Relaxed structures: amorphous SiO2/HfO2 with an oxide layer of 75% Nd and 25% Ti

Each slab has the added oxide between SiO2 below and HfO2 above. Learned potentials melted, quenched and relaxed it. DFT then relaxed only its middle, for up to 12 steps.

A slab (Hf24Nd6O109Si24Ti2), relaxed in r2SCAN:
165
Lattice="10.5 0 0 0 10.5 0 0 0 30" pbc="T T F"
O 3.78 10.468 5.5
O 1.109 0.936 5.579
O 9.047 0.356 5.789
O 6.567 9.819 5.759
O 8.426 7.992 5.917
Si 2.573 0.771 6.26
Si 8.095 9.594 6.291
Si 10.237 1.318 6.414
O 10.096 2.97 6.424
O 6.473 6.124 6.416
Si 5.128 10.182 6.424
O 3.135 2.263 6.598
O 8.878 5.301 6.663
Si 7.968 6.648 6.773
O 5.051 3.951 6.943
O 5.435 1.147 7.106
O 4.681 8.892 7.309
Si 4.541 2.48 7.394
Si 9.962 4.317 7.386
Si 5.628 5.337 7.566
O 0.673 5.413 7.665
O 2.347 10.496 7.695
O 8.275 9.634 7.904
O 10.433 0.871 7.968
O 2.32 7.533 8.084
O 4.578 6.407 8.174
O 7.896 7.128 8.342
Si 3.906 7.888 8.323
O 10.276 7.886 8.547
Si 0.96 6.769 8.559
Si 1.273 0.52 8.799
O 9.624 3.639 8.833
O 6.603 4.826 8.765
Si 8.754 8.41 8.855
O 4.354 2.448 9.001
O 1.869 1.815 9.598
O 4.253 8.463 9.781
O 0.972 9.977 10.009
Si 3.202 2.527 10.11
O 1.21 6.379 10.124
Si 6.705 5.259 10.326
Si 9.246 3.722 10.418
O 8.513 8.724 10.411
O 3.088 4.111 10.562
O 6.223 6.776 10.625
O 8.241 5.004 10.716
O 8.403 2.362 10.79
Si 4.912 7.634 11.035
O 5.74 4.309 11.225
O 3.714 6.532 11.34
O 10.476 3.914 11.391
Si 2.107 6.722 11.4
O 4.024 2.182 11.524
Si 1.075 9.705 11.609
Si 4.293 3.829 11.671
O 1.901 8.294 11.83
Si 8.54 9.229 11.956
O 7.788 0.142 12.118
O 5.147 8.644 12.217
Si 8.152 1.732 12.275
O 10.118 9.539 12.31
O 1.848 0.272 12.517
O 1.701 5.764 12.67
O 8.042 8.14 13.025
O 6.976 2.476 13.078
O 9.515 1.932 13.159
O 4.008 4.298 13.202
Nd 3.645 9.579 13.532
Nd 10.235 4.308 13.557
Si 2.848 5.336 13.793
O 8.679 5.781 14.09
O 3.522 6.665 14.345
Si 7.975 7.188 14.361
Nd 0.381 0.805 14.518
O 4.073 1.06 14.805
O 1.964 4.413 14.774
O 1.621 9.232 14.836
Nd 5.799 2.78 14.862
O 6.446 7.039 14.886
O 10.299 2.952 15.626
O 8.757 7.944 15.586
O 4.107 8.905 15.82
Hf 4.834 6.768 15.942
O 9.384 10.491 15.983
O 6.283 0.899 16.187
O 4.964 4.703 16.178
Ti 2.268 8.809 16.413
Ti 4.292 0.469 16.527
Si 9.386 9.011 16.592
O 7.419 3.468 16.814
O 2.391 6.755 16.919
O 2.539 0.043 17.03
Nd 2.321 3.949 16.988
O 0.341 8.441 17.071
Hf 9.477 3.372 17.309
O 4.171 2.243 17.388
O 0.041 5.127 17.709
O 5.217 7.234 17.793
Hf 7.189 0.466 17.861
Hf 5.782 3.863 17.994
O 8.443 9.195 17.962
O 0.698 2.539 18.105
O 5.255 10.168 18.177
Hf 0.958 6.836 18.318
O 8.76 1.721 18.598
O 3.895 4.631 18.58
O 2.857 8.422 18.904
O 6.298 2.114 19.101
O 6.922 4.875 19.28
Hf 4.933 8.438 19.292
O 0.202 8.404 19.644
Nd 3.943 1.517 19.762
O 6.844 7.879 19.809
O 1.759 0.382 20.035
Hf 0.521 1.959 20
O 1.803 6.279 20.014
Hf 8.708 8.818 20.039
O 7.257 10.386 19.967
O 2.057 3.197 20.269
Hf 3.189 4.914 20.38
Hf 7.867 1.688 20.487
Hf 1.957 9.02 20.51
Hf 6.936 6.118 20.705
O 4.684 6.669 20.741
O 9.571 0.153 20.786
O 9.449 3.053 20.765
O 8.845 6.879 20.837
O 4.153 9.953 20.754
O 4.6 3.451 20.884
O 0.667 1.614 22.402
O 5.92 1.615 22.408
O 0.67 5.11 22.4
O 5.919 5.116 22.408
O 0.669 8.611 22.402
O 5.922 8.611 22.406
O 3.394 1.617 22.604
O 8.64 1.615 22.596
O 3.393 5.118 22.602
O 8.642 5.118 22.595
O 3.392 8.619 22.604
O 8.644 8.615 22.596
Hf 4.508 3.369 22.893
Hf 9.757 3.366 22.882
Hf 4.506 6.869 22.894
Hf 9.758 6.866 22.883
Hf 4.508 10.367 22.895
Hf 9.757 10.367 22.884
Hf 1.921 1.616 23.988
Hf 7.174 1.614 23.99
Hf 1.92 5.114 23.988
Hf 7.176 5.116 23.989
Hf 1.919 8.615 23.99
Hf 7.176 8.613 23.99
O 0.627 3.366 24.356
O 3.069 3.366 24.416
O 5.881 3.369 24.365
O 8.321 3.366 24.408
O 0.627 6.866 24.357
O 3.066 6.866 24.417
O 5.88 6.871 24.364
O 8.323 6.864 24.413
O 0.628 10.366 24.357
O 3.068 10.367 24.419
O 5.882 10.365 24.365
O 8.323 10.365 24.411

A slab (Hf24Nd6O109Si24Ti2), relaxed in r2SCAN:
165
Lattice="10.5 0 0 0 10.5 0 0 0 30" pbc="T T F"
O 0.8 4.905 5.506
O 2.121 7.28 5.49
O 3.674 9.359 5.795
O 4.831 1.484 5.9
O 0.813 2.128 5.852
O 10.127 7.461 5.861
O 3.021 3.514 5.967
Si 0.868 6.426 6.074
O 6.137 9.443 6.131
Si 1.425 3.586 6.255
O 0.05 10.174 6.264
Si 4.831 10.38 6.374
Si 3.241 7.932 6.462
O 5.405 4.219 6.64
O 4.287 6.705 6.646
Si 4.372 2.923 6.655
Si 9.913 8.779 6.815
O 6.742 6.724 6.883
Si 0.687 0.964 7.001
O 8.355 8.876 7.045
Si 6.857 8.357 7.127
Si 5.452 5.758 7.253
O 2.126 0.716 7.744
O 1.055 6.288 7.693
O 1.073 3.748 7.83
O 2.691 8.242 7.98
O 4.603 10.493 7.966
O 10.264 1.556 8.225
O 4.023 2.496 8.198
O 0.096 8.623 8.277
Si 3.498 0.993 8.596
Si 1.317 7.613 8.582
O 6.269 8.581 8.613
O 5.309 5.519 8.86
Si 0.381 2.865 8.984
O 9.703 3.566 9.838
O 1.65 2.796 10.061
O 1.563 7.413 10.14
O 3.318 0.757 10.186
Si 5.989 8.367 10.197
Si 5.065 5.376 10.41
O 3.496 4.871 10.561
O 4.702 9.201 10.702
O 7.313 9.05 10.849
O 5.621 6.904 10.868
Si 2.191 4.022 11.011
O 6.008 4.377 11.165
Si 9.85 4.527 11.178
O 0.919 5.009 11.184
O 8.808 5.724 11.193
Si 3.636 10.181 11.354
Si 1.723 7.738 11.696
O 2.283 9.351 11.809
O 6.576 1.004 11.855
Si 7.446 10.126 12.043
O 2.87 6.811 12.379
O 8.929 10.489 12.446
O 2.425 3.406 12.518
O 9.514 3.7 12.575
O 0.417 7.757 12.58
O 4.183 0.387 12.732
Nd 7.362 5.037 12.716
O 4.969 2.864 12.897
Si 5.499 1.349 13.014
O 6.615 9.401 13.266
Nd 0.214 9.795 13.426
Si 3.631 3.439 13.583
Si 3.336 6.455 13.87
O 4.031 4.987 13.963
O 1.023 1.286 14.296
O 4.456 7.519 14.287
O 7.373 6.976 14.42
O 6.158 1.334 14.509
Ti 6.05 8.308 14.523
O 7.586 3.642 14.622
Nd 10.011 3.037 14.696
O 3.322 2.63 14.935
O 2.115 6.482 14.93
O 10.127 5.492 15.115
Si 7.033 2.368 15.447
O 9.925 8.737 15.406
Hf 8.96 7.056 15.571
Ti 2.255 1.028 15.655
O 2.56 9.71 15.768
Si 1.11 5.616 15.859
O 8.426 1.662 15.981
O 5.894 9.276 15.998
O 1.524 4.13 16.206
O 6.233 2.715 16.837
O 3.806 1.142 16.872
O 0.987 1.043 16.967
O 0.771 6.648 17.111
Nd 3.901 3.325 17.219
Nd 0.847 9.108 17.225
Hf 4.408 9.774 17.203
O 8.168 7.027 17.307
O 3.992 7.859 17.701
Nd 7.784 1.41 18.25
O 5.855 10.304 18.597
O 2.438 10.159 18.747
O 9.762 10.272 18.706
O 9.759 2.435 18.836
O 2.349 2.621 18.778
O 2.73 5.197 18.812
O 9.579 5.121 18.956
Hf 0.903 1.328 19.108
O 6.058 5.769 19.055
Hf 0.856 6.187 19.156
Hf 8.051 6.543 19.209
Hf 4.145 6.682 19.248
O 9.98 7.632 19.575
O 4.597 3.169 19.727
O 2.187 7.567 19.807
O 7.582 2.974 20.056
O 7.573 8.258 20.132
Hf 9.544 3.706 20.408
Hf 2.662 3.787 20.404
Hf 9.404 9.37 20.436
Hf 6.066 4.224 20.476
O 4.596 8.203 20.451
Hf 2.771 9.364 20.515
Hf 6.042 9.642 20.461
O 0.867 2.635 20.776
O 7.839 0.162 20.897
O 0.904 5.165 20.883
O 0.832 10.32 20.872
O 4.311 0.159 21.008
O 4.241 5.348 21.002
O 7.915 5.363 20.965
O 2.587 4.122 22.591
O 6.084 4.123 22.593
O 9.586 4.118 22.595
O 2.586 9.37 22.607
O 6.085 9.371 22.607
O 9.585 9.367 22.605
O 2.587 1.396 22.794
O 6.089 1.396 22.796
O 9.587 1.39 22.799
O 2.586 6.648 22.791
O 6.091 6.648 22.796
O 9.588 6.646 22.792
Hf 0.838 0.281 23.09
Hf 4.337 0.283 23.09
Hf 7.836 0.281 23.092
Hf 0.837 5.533 23.077
Hf 4.337 5.536 23.077
Hf 7.839 5.534 23.08
Hf 2.588 2.872 24.176
Hf 6.087 2.872 24.177
Hf 9.588 2.867 24.179
Hf 2.587 8.115 24.186
Hf 6.089 8.117 24.188
Hf 9.589 8.114 24.186
O 0.84 4.162 24.547
O 4.333 4.164 24.547
O 7.833 4.16 24.549
O 0.838 1.724 24.608
O 4.338 1.725 24.607
O 7.837 1.722 24.612
O 0.837 6.968 24.608
O 4.337 6.969 24.606
O 7.842 6.967 24.61
O 0.837 9.409 24.562
O 4.336 9.409 24.562
O 7.832 9.408 24.563

A slab (Hf24Nd6O109Si24Ti2), relaxed in r2SCAN:
165
Lattice="10.5 0 0 0 10.5 0 0 0 29" pbc="T T F"
O 8.537 1.519 5.072
O 7.627 9.33 5.109
O 7.318 6.586 5.174
O 8.149 4.062 5.347
O 9.685 7.836 5.304
O 0.241 3.421 5.415
O 1.026 5.926 5.578
Si 9.214 2.897 5.731
O 5.529 4.662 5.719
Si 8.112 7.9 5.739
Si 7.677 0.293 5.803
Si 7.079 5.138 5.909
O 2.837 4.144 5.966
O 6.146 0.677 6.236
Si 1.261 4.443 6.216
Si 0.442 7.311 6.157
O 1.574 8.473 6.423
Si 4.309 4.074 6.645
O 4.557 2.524 6.957
O 8.451 0.153 7.221
O 9.367 2.627 7.329
O 7.882 7.853 7.359
O 7.405 5.312 7.5
Si 5.653 1.527 7.556
O 10.353 6.924 7.608
O 3.285 7.091 7.721
O 0.984 4.418 7.836
Si 2.449 8.462 7.806
Si 8.473 1.536 8.089
O 4.376 4.827 8.079
O 7.002 2.208 8.159
O 3.362 9.729 8.154
Si 7.291 6.694 8.349
O 5.745 7.101 8.497
Si 4.351 6.326 8.655
O 5.233 0.69 8.86
O 1.484 8.329 9.083
Si 0.255 7.291 9.175
Si 0.853 4.361 9.475
Si 3.881 10.497 9.47
O 8.183 6.342 9.595
O 8.68 1.404 9.709
O 0.592 5.889 9.894
O 2.885 1.055 10.148
O 10.197 3.38 10.071
O 3.964 6.325 10.211
O 9.841 8.075 10.26
O 2.117 3.915 10.383
Si 9.035 2.584 10.843
Si 8.498 7.363 10.829
O 4.453 9.738 10.777
O 7.362 8.438 10.959
Nd 6.663 0.006 11.282
O 8.011 3.717 11.419
O 6.308 5.697 11.351
Si 4.716 5.728 11.508
O 4.272 4.191 11.733
Ti 3.497 0.779 11.949
Si 2.708 3.799 11.887
O 8.712 6.278 12.047
O 9.06 1.521 12.08
Si 7.576 5.093 12.188
O 5.081 1.318 12.3
O 2.533 2.359 12.612
O 4.324 6.648 12.78
O 2.151 4.793 13.08
O 2.789 10.104 13.201
O 6.74 9.486 13.332
O 7.12 5.072 13.738
Si 9.069 1.62 13.752
O 9.147 0.001 14.148
O 10.333 2.508 14.106
O 1.437 7.707 14.24
O 7.693 2.176 14.335
Hf 2.939 6.254 14.342
Nd 6.031 7.241 14.3
Si 7.945 9.445 14.398
O 8.361 7.881 14.512
Ti 2.415 9.198 14.642
Nd 1.759 3.06 14.898
O 3.848 8.168 15.08
O 4.626 5.568 15.328
Nd 10.143 6.847 15.605
Nd 7.024 3.707 15.744
O 1.805 5.315 15.704
O 7.049 9.641 15.787
O 1.491 10.419 15.771
O 8.83 5.142 16.337
O 9.821 9.041 16.534
O 9.836 1.366 16.559
Si 0.119 10.462 16.623
O 5.956 1.55 16.661
O 3.052 2.832 16.828
Si 6.66 0.14 16.955
Nd 3.719 5.305 17.516
O 7.965 0.13 18.006
O 2.562 7.349 17.986
O 5.585 10.016 18.024
Hf 4.153 1.807 18.058
O 7.937 3.354 18.057
O 5.238 3.606 18.139
O 10.457 6.868 18.068
O 5.22 7.083 18.147
O 7.982 7.031 18.179
O 3.082 10.493 18.215
O 0.008 3.535 18.262
O 0.269 10.44 18.31
Hf 9.126 5.191 18.372
Hf 9.286 1.864 18.513
Hf 9.197 8.59 18.552
Hf 3.942 8.665 18.6
O 2.58 2.04 19.543
O 2.406 5.171 19.474
Hf 1.35 6.989 19.637
Hf 6.509 3.526 19.699
Hf 6.508 6.917 19.684
Hf 6.666 0.016 19.83
Hf 1.667 0.164 19.762
Hf 1.284 3.595 19.807
O 7.73 5.178 19.828
O 7.727 8.806 19.933
O 5.227 1.643 20
O 7.805 1.717 19.984
O 10.42 8.56 20.139
O 2.487 8.781 20.06
O 0.062 1.709 20.181
O 5.29 5.245 20.231
O 10.442 5.292 20.193
O 5.196 8.747 20.223
O 6.376 3.482 21.832
O 6.374 6.986 21.835
O 6.373 10.493 21.831
O 1.128 3.477 21.853
O 1.127 6.982 21.856
O 1.128 10.484 21.854
O 3.847 3.484 22.036
O 9.101 3.479 22.04
O 3.844 6.986 22.032
O 9.101 6.982 22.043
O 3.844 10.485 22.034
O 9.101 10.481 22.038
Hf 4.964 1.735 22.315
Hf 10.219 1.73 22.335
Hf 4.962 5.235 22.316
Hf 10.216 5.23 22.338
Hf 4.962 8.737 22.314
Hf 10.217 8.733 22.337
Hf 2.383 3.481 23.435
Hf 7.624 3.48 23.421
Hf 2.383 6.983 23.435
Hf 7.624 6.983 23.422
Hf 2.383 10.483 23.436
Hf 7.624 10.484 23.42
O 1.088 1.734 23.812
O 6.332 1.739 23.792
O 1.086 5.232 23.812
O 6.331 5.237 23.789
O 1.087 8.734 23.812
O 6.332 8.742 23.785
O 3.532 1.732 23.852
O 8.774 1.729 23.854
O 3.53 5.234 23.85
O 8.77 5.23 23.853
O 3.531 8.733 23.851
O 8.771 8.733 23.855

A slab (Hf24Nd6O109Si24Ti2), relaxed in r2SCAN:
165
Lattice="10.5 0 0 0 10.5 0 0 0 29" pbc="T T F"
O 0.289 7.352 5.095
O 8.168 8.371 5.093
O 5.524 9.154 5.224
O 7.539 0.433 5.253
O 8.546 5.795 5.302
O 2.95 8.216 5.299
O 7.878 3.098 5.628
Si 9.219 7.242 5.628
Si 7.068 9.426 5.695
O 3.415 0.221 5.955
O 9.895 1.526 6.022
O 10.325 4.081 6
Si 1.636 7.568 6.021
Si 4.06 9.236 5.954
Si 8.265 1.59 6.13
O 1.94 2.366 6.148
Si 8.732 4.411 6.121
Si 0.412 2.685 6.564
O 2.099 6.208 6.794
Si 2.875 1.327 6.999
O 9.375 7.399 7.245
O 1.203 8.597 7.211
O 7.112 9.356 7.327
O 4.313 8.902 7.505
O 4.19 2.051 7.645
O 7.849 1.303 7.709
O 8.316 4.594 7.665
Si 10.303 8.498 8.008
O 9.588 9.929 7.958
O 1.874 0.763 8.189
O 0.317 2.795 8.193
O 5.764 4.244 8.194
O 3.12 4.274 8.219
Si 2.657 5.803 8.268
Si 8.041 10.284 8.294
Si 4.426 3.384 8.547
O 3.954 6.67 8.724
Si 7.273 4.317 8.888
Si 4.079 8.259 8.952
Si 0.841 1.639 9.198
O 1.581 6.139 9.429
O 0.046 8.184 9.572
O 7.702 2.967 9.7
O 2.668 8.634 9.672
O 9.889 1.175 9.815
O 7.538 10.08 9.776
O 5.271 8.677 9.93
O 7.221 5.529 9.971
O 4.479 2.941 10.11
Si 1.465 7.628 10.091
O 1.659 2.099 10.525
Si 8.925 2.292 10.568
Si 6.606 9.133 10.689
O 7.47 7.863 11.137
O 9.817 3.449 11.165
Si 7.167 6.285 11.414
Si 4.451 2.694 11.694
O 1.467 7.491 11.668
O 8.279 1.394 11.78
O 6.227 10.105 11.926
O 5.63 6.296 12.027
Si 1.774 1.848 12.142
O 5.886 2.237 12.239
O 3.401 1.592 12.253
Si 6.887 0.991 12.444
O 4.097 4.055 12.496
O 8.137 5.702 12.528
O 1 0.505 12.613
Nd 9.997 4.595 13.019
O 1.422 3.035 13.221
Si 1.711 7.34 13.233
Ti 4.6 5.563 13.282
O 3.021 6.445 13.571
O 0.378 6.647 13.791
O 7.043 0.834 14.038
O 2.002 8.774 13.955
Ti 0.634 10.324 14.29
O 10.171 1.496 14.767
O 5.505 5.239 14.864
O 9.593 9.502 14.9
O 9.977 4.513 15.441
Hf 8.453 0.762 15.493
Nd 1.239 2.841 15.594
O 1.724 0.213 15.68
Nd 5.304 1.379 15.739
Nd 9.623 7.138 15.67
O 4.583 7.434 15.798
Hf 2.951 8.614 15.87
O 7.36 2.351 16.149
Si 5.745 6.354 16.054
O 7.342 6.549 16.133
O 3.976 3.246 16.238
O 7.159 9.985 16.302
O 1.02 8.041 16.358
O 4.207 10.036 16.442
Nd 8.056 4.288 17.011
O 5.435 5.683 17.602
O 9.154 0.677 17.741
O 9.871 3.124 17.826
Hf 3.807 4.342 17.852
O 2.858 8.417 17.927
Nd 0.598 9.763 17.902
O 2.036 3.179 17.953
O 9.667 5.887 17.977
O 5.762 0.828 18.123
O 2.288 5.705 18.052
Hf 7.502 9.941 18.197
O 2.515 0.522 18.304
O 8.914 8.521 18.321
Hf 0.621 4.534 18.586
O 6.033 8.605 18.566
Hf 4.207 9.84 18.565
O 7.556 3.114 19.228
O 4.273 3.098 19.322
Hf 9.385 1.967 19.482
Hf 2.292 1.907 19.636
Hf 5.671 6.953 19.623
Hf 9.469 7.098 19.584
Hf 2.416 7.195 19.569
O 0.703 8.253 19.626
Hf 5.958 2.026 19.701
O 7.632 0.588 20.045
O 0.508 0.674 19.985
O 4.082 5.754 20.021
O 7.562 6.259 20.009
O 4.075 8.32 20.041
O 0.555 3.169 20.059
O 0.623 5.835 20.145
O 4.155 0.673 20.178
O 2.348 1.791 21.743
O 5.844 1.788 21.742
O 9.347 1.786 21.742
O 2.34 7.039 21.738
O 5.847 7.037 21.739
O 9.349 7.036 21.739
O 2.346 4.513 21.933
O 5.847 4.511 21.933
O 9.347 4.508 21.929
O 2.347 9.765 21.934
O 5.846 9.761 21.931
O 9.347 9.76 21.93
Hf 0.598 0.381 22.225
Hf 4.098 0.381 22.226
Hf 7.597 0.378 22.224
Hf 0.596 5.63 22.221
Hf 4.096 5.628 22.221
Hf 7.598 5.628 22.222
Hf 2.346 3.045 23.326
Hf 5.846 3.043 23.325
Hf 9.347 3.044 23.324
Hf 2.345 8.293 23.322
Hf 5.846 8.293 23.321
Hf 9.347 8.293 23.322
O 0.597 1.753 23.697
O 4.097 1.754 23.698
O 7.596 1.752 23.693
O 0.596 7.002 23.695
O 4.093 7.003 23.689
O 7.598 7.002 23.692
O 0.594 4.195 23.751
O 4.096 4.195 23.751
O 7.598 4.194 23.752
O 0.595 9.444 23.751
O 4.097 9.443 23.751
O 7.596 9.443 23.75

A slab (Hf24Nd6O109Si24Ti2), relaxed in r2SCAN:
165
Lattice="10.5 0 0 0 10.5 0 0 0 29" pbc="T T F"
O 8.62 4.161 5.033
O 5.714 4.137 5.225
O 0.747 5.16 5.191
O 2.702 7.331 5.318
O 5.277 7.773 5.505
O 7.341 6.293 5.642
O 3.892 2.138 5.653
Si 7.195 4.681 5.703
O 3.81 9.864 5.83
Si 10.064 4.243 5.853
O 3.202 4.806 5.941
Si 2.022 5.938 5.908
Si 4.367 3.67 6.076
Si 3.845 8.242 6.073
O 0.061 2.708 6.202
O 7.486 8.92 6.291
Si 6.628 7.547 6.359
O 9.301 0.423 6.471
Si 3.911 0.792 6.611
Si 8.727 9.537 7.122
O 7.202 4.192 7.241
O 9.757 8.275 7.204
Si 9.943 1.676 7.326
O 9.688 4.899 7.304
O 1.394 6.51 7.291
O 2.667 0.768 7.622
O 5.21 1.019 7.607
O 4.679 3.568 7.665
O 3.847 7.892 7.677
O 6.277 7.185 7.926
Si 0.535 7.675 8.011
Si 8.517 4.153 8.161
O 8.979 2.593 8.278
O 1.433 8.998 8.255
O 0.371 0.977 8.457
Si 5.148 2.332 8.594
O 8.257 10.079 8.573
Si 1.675 0.043 8.659
Si 4.896 7.31 8.783
O 8.319 5.122 9.394
O 6.523 2.694 9.472
O 0.117 7.151 9.456
O 4.945 8.697 9.623
O 4.121 1.955 9.831
O 4.685 6.152 9.88
O 8.001 7.779 9.988
O 2.268 0.138 10.143
Si 8.131 9.412 10.065
Si 8.195 6.26 10.494
O 6.815 9.924 10.877
O 9.37 9.882 10.945
Si 3.347 1.04 10.994
Si 7.007 2.67 11.028
Si 0.459 6.947 11.014
Si 5.361 9.232 11.058
O 1.79 6.09 11.189
O 6.868 5.802 11.311
O 8.386 3.264 11.433
O 9.546 6.144 11.43
Si 5.326 6.27 11.39
O 4.399 10.366 11.648
O 5.366 7.84 11.976
O 0.518 8.233 11.955
O 6.045 2.119 12.103
O 2.739 1.741 12.262
Si 9.915 9.371 12.416
O 4.532 5.441 12.498
Ti 2.534 5.466 12.766
O 0.066 0.03 13.228
Nd 9.403 4.438 13.205
O 8.657 8.585 13.154
O 1.289 4.372 13.255
O 2.583 6.873 13.845
O 7.832 6.107 13.912
Nd 5.564 0.968 14.051
Nd 1.389 1.46 14.287
Si 8.561 7.482 14.386
O 9.954 2.796 14.488
Nd 5.351 6.901 14.537
O 10.099 7.248 14.833
O 5.151 9.209 14.879
O 3.736 2.096 14.975
O 2.167 9.43 15.192
O 7.448 0.346 15.284
O 6.362 2.845 15.333
Hf 1.478 7.536 15.465
O 7.502 7.958 15.548
O 4.494 5.126 15.641
Ti 4.733 3.318 15.879
Nd 8.712 2.073 16.118
O 1.62 5.545 16.092
O 0.091 0.686 16.343
O 3.491 7.378 16.363
Hf 3.781 9.38 16.369
Hf 6.915 9.566 16.634
O 5.201 0.35 16.947
Si 0.71 4.88 17.255
O 9.662 5.274 17.261
O 1.097 3.325 17.477
O 4.183 3.546 17.628
Hf 3.521 5.679 17.623
O 1.011 8.222 17.58
O 2.688 10.479 17.747
O 5.393 8.54 17.756
Hf 0.691 10.319 17.937
O 8.448 9.807 17.977
O 8.382 3.195 18.08
O 1.555 5.547 18.533
O 5.201 5.622 18.703
Hf 4.417 0.429 18.947
Hf 8.685 5.034 19.059
O 7.411 6.798 19.102
O 3.31 7.139 19.115
O 0.327 1.333 19.232
O 6.01 1.681 19.23
Hf 1.542 2.956 19.46
Hf 5.075 3.525 19.491
Hf 1.293 7.443 19.475
Hf 5.298 7.604 19.51
Hf 8.594 8.335 19.522
O 3.312 1.877 19.55
O 9.925 6.687 19.606
Nd 8.308 1.703 19.67
O 0.021 9.204 19.867
O 10.26 4.017 20.019
O 3.824 9.408 20.046
O 7.004 4.117 20.058
O 3.265 4.27 20.07
O 6.839 9.235 20.078
O 1.635 2.84 21.65
O 5.133 2.845 21.647
O 8.642 2.839 21.649
O 1.638 8.089 21.657
O 5.137 8.093 21.655
O 8.646 8.088 21.658
O 5.135 0.119 21.847
O 5.138 5.371 21.843
O 8.639 5.368 21.847
O 1.634 0.117 21.853
O 8.638 0.115 21.852
O 1.636 5.367 21.851
Hf 3.387 4.257 22.131
Hf 6.887 4.258 22.13
Hf 10.388 4.254 22.135
Hf 3.384 9.505 22.14
Hf 6.886 9.506 22.139
Hf 10.387 9.503 22.144
Hf 1.635 1.594 23.238
Hf 5.135 1.595 23.232
Hf 8.636 1.592 23.236
Hf 1.638 6.84 23.242
Hf 5.139 6.841 23.237
Hf 8.64 6.839 23.241
O 3.384 2.889 23.606
O 6.884 2.888 23.602
O 10.385 2.888 23.611
O 3.386 8.137 23.614
O 6.889 8.137 23.611
O 10.391 8.135 23.62
O 3.386 0.449 23.662
O 6.884 0.448 23.66
O 10.384 0.446 23.666
O 3.391 5.694 23.659
O 6.888 5.695 23.658
O 10.387 5.693 23.663
